Relaxed surfaces of TiO2 (Pnma)

Miller indices refer to the conventional cell with roughly a = 9.5 Å, b = 3.0 Å, c = 4.9 Å. A slab's termination, or an adsorbate's site, needn't be the most stable one. Unless it was free, the lattice is the bulk crystal's, which may come from another functional.

A (100) slab with H2O added as an adsorbate (2 H, 33 O and 16 Ti atoms), relaxed in r2SCAN+U with the first 16 atoms held:
51
Lattice="5.9448 4.8781 0 -5.9448 4.8781 0 0 0 23.607" pbc="T T F"
O -0.749 1.578 6.1
O -3.722 6.455 6.1
O -0.749 6.455 6.101
O 2.223 6.457 6.1
Ti -2.236 1.989 7.102
Ti 0.737 1.989 7.102
Ti -2.235 6.868 7.102
Ti 0.736 6.868 7.103
O -3.721 3.159 7.963
O -0.75 3.16 7.962
O 2.222 3.16 7.961
O -0.749 8.038 7.961
O 0.737 0.656 8.353
O -2.236 5.535 8.354
O 0.737 5.535 8.353
O 3.709 5.533 8.352
Ti -3.718 4.472 9.239
Ti 2.23 4.472 9.248
Ti -0.752 4.477 9.258
Ti 5.186 4.475 9.262
O 0.746 3.836 10.261
O 3.704 3.836 10.262
O -2.242 3.855 10.251
O 0.738 8.739 10.258
O -0.736 5.834 10.845
O -3.722 5.891 10.838
O -0.772 0.968 10.856
O 2.234 5.838 10.883
Ti -5.236 5.268 11.787
Ti -2.211 5.292 11.819
Ti 0.812 5.103 11.889
Ti 3.64 5.125 11.955
O -0.76 4.145 12.737
O -3.725 4.155 12.691
O -0.737 9.039 12.74
O 2.219 4.132 12.761
O 0.732 6.532 13.142
O 0.698 1.663 13.164
O 3.7 6.513 13.247
O -2.181 6.556 13.162
Ti 2.143 7.665 13.847
Ti -0.669 2.798 13.926
Ti -0.765 7.726 13.994
Ti 2.249 2.472 14.393
O 0.665 3.269 15.034
O 0.774 8.181 14.957
O -2.274 3.28 15.053
O 3.764 3.282 15.056
O -3.66 5.835 15.436
H -2.388 4.124 15.524
H -4.444 5.273 15.517

A (100) slab with H2O added as an adsorbate (2 H, 33 O and 16 Ti atoms), relaxed in r2SCAN+U with the first 16 atoms held:
51
Lattice="5.9448 4.8781 0 -5.9448 4.8781 0 0 0 23.607" pbc="T T F"
O -0.749 1.578 6.1
O -3.722 6.455 6.1
O -0.749 6.455 6.101
O 2.223 6.457 6.1
Ti -2.236 1.989 7.102
Ti 0.737 1.989 7.102
Ti -2.235 6.868 7.102
Ti 0.736 6.868 7.103
O -3.721 3.159 7.963
O -0.75 3.16 7.962
O 2.222 3.16 7.961
O -0.749 8.038 7.961
O 0.737 0.656 8.353
O -2.236 5.535 8.354
O 0.737 5.535 8.353
O 3.709 5.533 8.352
Ti -3.722 4.472 9.244
Ti -0.746 4.472 9.256
Ti 2.223 4.466 9.252
Ti 5.192 4.472 9.257
O 0.74 3.847 10.263
O 3.705 3.847 10.263
O -2.238 3.874 10.26
O 0.74 8.752 10.26
O -0.778 0.991 10.847
O -3.722 5.916 10.832
O -0.721 5.869 10.848
O 2.223 5.851 10.878
Ti -5.217 5.312 11.825
Ti -2.226 5.312 11.825
Ti 0.764 5.202 11.893
Ti 3.682 5.202 11.893
O -3.722 4.215 12.705
O -0.765 4.193 12.731
O -0.734 9.07 12.731
O 2.223 4.137 12.786
O 0.685 1.709 13.149
O -2.184 6.587 13.149
O 3.704 6.55 13.18
O 0.742 6.55 13.181
Ti 2.223 7.749 13.927
Ti -0.762 2.881 13.981
Ti -0.737 7.76 13.982
Ti 2.223 2.765 14.159
O 0.696 3.322 15.014
O 3.75 3.322 15.014
O -2.266 3.379 14.962
O 0.768 8.258 14.962
H -4.486 5.261 15.405
H -2.96 5.26 15.409
O -3.723 5.865 15.428

A (100) slab with NH3 added as an adsorbate (3 H, 1 N, 32 O and 16 Ti atoms), relaxed in r2SCAN+U with the first 16 atoms held:
52
Lattice="5.9448 4.8781 0 -5.9448 4.8781 0 0 0 23.607" pbc="T T F"
O -0.749 1.578 6.1
O -3.722 6.455 6.1
O -0.749 6.455 6.101
O 2.223 6.457 6.1
Ti -2.236 1.989 7.102
Ti 0.737 1.989 7.102
Ti -2.235 6.868 7.102
Ti 0.736 6.868 7.103
O -3.721 3.159 7.963
O -0.75 3.16 7.962
O 2.222 3.16 7.961
O -0.749 8.038 7.961
O 0.737 0.656 8.353
O -2.236 5.535 8.354
O 0.737 5.535 8.353
O 3.709 5.533 8.352
Ti -3.723 4.471 9.242
Ti 2.233 4.472 9.246
Ti -0.752 4.48 9.255
Ti 5.189 4.474 9.264
O -2.245 3.847 10.246
O 0.748 3.832 10.253
O 3.707 3.836 10.262
O 0.737 8.734 10.258
O -0.742 5.821 10.843
O -3.725 5.881 10.847
O -0.767 0.966 10.873
O 2.24 5.833 10.885
Ti -5.237 5.261 11.809
Ti -2.214 5.266 11.815
Ti 0.812 5.088 11.884
Ti 3.64 5.12 11.958
O -3.733 4.135 12.693
O -0.753 4.116 12.725
O -0.739 9.02 12.744
O 2.224 4.124 12.756
O 0.72 6.514 13.119
O 0.707 1.623 13.216
O -2.196 6.535 13.155
O 3.702 6.488 13.282
Ti 2.151 7.645 13.851
Ti -0.68 2.808 13.959
Ti -0.761 7.691 13.979
Ti 2.255 2.459 14.385
O 0.676 3.279 15.037
O -2.291 3.384 15.005
O 0.764 8.104 14.965
O 3.763 3.247 15.065
H -2.537 4.312 15.308
N -3.574 5.805 15.617
H -4.419 5.254 15.745
H -3.222 6.063 16.533

A (100) slab with NH3 added as an adsorbate (3 H, 1 N, 32 O and 16 Ti atoms), relaxed in r2SCAN+U with the first 16 atoms held:
52
Lattice="5.9448 4.8781 0 -5.9448 4.8781 0 0 0 23.607" pbc="T T F"
O -0.749 1.578 6.1
O -3.722 6.455 6.1
O -0.749 6.455 6.101
O 2.223 6.457 6.1
Ti -2.236 1.989 7.102
Ti 0.737 1.989 7.102
Ti -2.235 6.868 7.102
Ti 0.736 6.868 7.103
O -3.721 3.159 7.963
O -0.75 3.16 7.962
O 2.222 3.16 7.961
O -0.749 8.038 7.961
O 0.737 0.656 8.353
O -2.236 5.535 8.354
O 0.737 5.535 8.353
O 3.709 5.533 8.352
Ti -3.722 4.471 9.247
Ti 2.223 4.469 9.248
Ti -0.749 4.473 9.256
Ti 5.195 4.473 9.257
O -2.24 3.873 10.266
O 0.739 3.851 10.261
O 3.707 3.851 10.261
O 0.741 8.751 10.266
O -0.767 0.993 10.844
O -3.722 5.911 10.839
O -0.732 5.872 10.845
O 2.223 5.86 10.86
Ti -5.218 5.312 11.832
Ti -2.225 5.312 11.832
Ti 0.768 5.209 11.882
Ti 3.678 5.209 11.882
O -3.722 4.227 12.739
O -0.767 4.202 12.738
O -0.732 9.08 12.738
O 2.223 4.159 12.765
O 0.697 1.715 13.161
O -2.196 6.593 13.161
O 0.742 6.564 13.153
O 3.704 6.564 13.153
Ti 2.223 7.739 13.939
Ti -0.757 2.882 13.978
Ti -0.741 7.76 13.978
Ti 2.223 2.782 14.155
O -2.257 3.314 14.986
O 0.696 3.352 15.016
O 3.75 3.353 15.016
O 0.758 8.191 14.987
H -4.53 5.333 15.536
H -2.915 5.331 15.535
N -3.722 5.951 15.599
H -3.721 6.356 16.529

A (100) slab (32 O and 16 Ti atoms), relaxed in r2SCAN+U with the first 16 atoms held:
48
Lattice="5.9448 4.8781 0 -5.9448 4.8781 0 0 0 23.607" pbc="T T F"
O -0.749 1.578 6.1
O -3.722 6.455 6.1
O -0.749 6.455 6.101
O 2.223 6.457 6.1
Ti -2.236 1.989 7.102
Ti 0.737 1.989 7.102
Ti -2.235 6.868 7.102
Ti 0.736 6.868 7.103
O -3.721 3.159 7.963
O -0.75 3.16 7.962
O 2.222 3.16 7.961
O -0.749 8.038 7.961
O 0.737 0.656 8.353
O -2.236 5.535 8.354
O 0.737 5.535 8.353
O 3.709 5.533 8.352
Ti -3.722 4.471 9.252
Ti -0.75 4.47 9.253
Ti 2.223 4.47 9.252
Ti 5.196 4.47 9.253
O -2.236 3.871 10.268
O 0.737 3.871 10.268
O 3.709 3.871 10.267
O 0.737 8.749 10.268
O -0.75 1.018 10.837
O -3.722 5.897 10.838
O -0.749 5.897 10.838
O 2.223 5.897 10.837
Ti -5.208 5.297 11.853
Ti -2.236 5.297 11.853
Ti 0.737 5.298 11.852
Ti 3.709 5.298 11.853
O -3.722 4.234 12.755
O -0.749 4.233 12.752
O 2.223 4.234 12.753
O -0.75 9.111 12.752
O 0.737 1.73 13.143
O -2.236 6.608 13.143
O 0.738 6.609 13.143
O 3.708 6.609 13.143
Ti -0.749 2.899 14.002
Ti 2.223 2.902 14.005
Ti -0.749 7.777 14.002
Ti 2.223 7.779 14.005
O -2.235 3.311 15.006
O 0.737 3.312 15.006
O 3.709 3.313 15.005
O 0.736 8.188 15.006
